Relaxed surfaces of HfZrC2 (R-3m)

Miller indices refer to the conventional cell with roughly a = 3.3 Å, c = 16.2 Å. A slab's termination, or an adsorbate's site, needn't be the most stable one. Unless it was free, the lattice is the bulk crystal's, which may come from another functional.

A (10-14) slab (8 C, 4 Hf and 4 Zr atoms), relaxed in RPBE:
16
Lattice="3.3272 0 0 0 6.654 0 0 0 22.0771" pbc="T T F"
C 0 3.345 7.503
C 0 6.636 7.514
Zr 1.664 1.662 7.59
Hf 1.664 4.993 7.613
Hf 0 0.002 9.88
C 1.664 1.65 9.86
Zr 0 3.325 9.883
C 1.664 5.005 9.852
C 0 0.014 12.217
Hf 1.664 1.661 12.197
C 0 3.313 12.225
Zr 1.664 4.993 12.194
Zr 0 0.002 14.487
Hf 0 3.325 14.464
C 1.664 1.682 14.563
C 1.664 4.972 14.574

A (10-14) slab with N added as an adsorbate (16 C, 8 Hf, 1 N and 8 Zr atoms), relaxed in RPBE with the first 16 atoms held:
33
Lattice="0 6.654 0 -6.6545 0 0 0 0 22.0771" pbc="T T F"
Zr -4.991 1.662 6.34
Zr -1.664 1.662 6.34
C -3.327 3.345 6.253
C 0 3.345 6.253
C -3.327 6.636 6.264
C 0 6.636 6.264
Hf -4.991 4.993 6.363
Hf -1.664 4.993 6.363
Hf -3.327 0.002 8.63
Hf 0 0.002 8.63
C -4.991 1.65 8.61
C -1.664 1.65 8.61
Zr -3.327 3.325 8.633
Zr 0 3.325 8.633
C -4.991 5.005 8.602
C -1.664 5.005 8.602
Hf -1.664 1.646 10.924
Zr -1.664 4.998 10.94
C -3.322 0.017 10.964
C -0.006 0.017 10.964
Hf -4.991 1.653 10.95
C -3.319 3.31 10.985
C -0.008 3.31 10.985
Zr -4.991 5.007 10.965
Hf -3.27 3.283 13.199
Hf -0.058 3.283 13.199
Zr -3.301 0.032 13.271
Zr -0.026 0.032 13.271
C -1.664 1.692 13.313
C -4.991 1.762 13.28
C -4.991 4.966 13.29
C -1.664 4.998 13.305
N -4.991 5.566 14.449

A (10-14) slab with N added as an adsorbate (16 C, 8 Hf, 1 N and 8 Zr atoms), relaxed in RPBE with the first 16 atoms held:
33
Lattice="0 6.654 0 -6.6545 0 0 0 0 22.0771" pbc="T T F"
Zr -4.991 1.662 6.34
Zr -1.664 1.662 6.34
C -3.327 3.345 6.253
C 0 3.345 6.253
C -3.327 6.636 6.264
C 0 6.636 6.264
Hf -4.991 4.993 6.363
Hf -1.664 4.993 6.363
Hf -3.327 0.002 8.63
Hf 0 0.002 8.63
C -4.991 1.65 8.61
C -1.664 1.65 8.61
Zr -3.327 3.325 8.633
Zr 0 3.325 8.633
C -4.991 5.005 8.602
C -1.664 5.005 8.602
Hf -5.004 1.658 10.922
Hf -1.659 1.66 10.941
Zr -5.001 4.993 10.949
C -6.652 0.02 10.963
C -3.331 0.02 10.978
C -6.65 3.306 10.979
C -3.331 3.305 10.985
Zr -1.653 4.993 10.962
Zr -3.367 0.056 13.226
Hf -6.618 3.29 13.245
Hf -3.372 3.267 13.196
Zr -6.631 0.033 13.27
C -4.976 1.677 13.313
C -1.637 1.683 13.295
C -4.905 4.971 13.295
C -1.668 4.966 13.286
N -1.046 4.983 14.437

A (10-14) slab with N added as an adsorbate (16 C, 8 Hf, 1 N and 8 Zr atoms), relaxed in RPBE with the first 16 atoms held:
33
Lattice="0 6.654 0 -6.6545 0 0 0 0 22.0771" pbc="T T F"
Zr -4.991 1.662 6.34
Zr -1.664 1.662 6.34
C -3.327 3.345 6.253
C 0 3.345 6.253
C -3.327 6.636 6.264
C 0 6.636 6.264
Hf -4.991 4.993 6.363
Hf -1.664 4.993 6.363
Hf -3.327 0.002 8.63
Hf 0 0.002 8.63
C -4.991 1.65 8.61
C -1.664 1.65 8.61
Zr -3.327 3.325 8.633
Zr 0 3.325 8.633
C -4.991 5.005 8.602
C -1.664 5.005 8.602
Hf -1.664 1.673 10.921
Zr -1.664 4.989 10.939
C -3.32 0.017 10.977
C -0.007 0.017 10.977
Hf -4.991 1.67 10.952
C -3.321 3.309 10.979
C -0.007 3.309 10.979
Zr -4.991 4.983 10.96
Zr -3.273 0.045 13.223
Zr -0.054 0.045 13.223
Hf -3.29 3.293 13.243
Hf -0.038 3.293 13.243
C -4.991 1.595 13.286
C -1.664 1.663 13.314
C -1.664 4.946 13.308
C -4.991 4.978 13.275
N -4.991 4.35 14.423
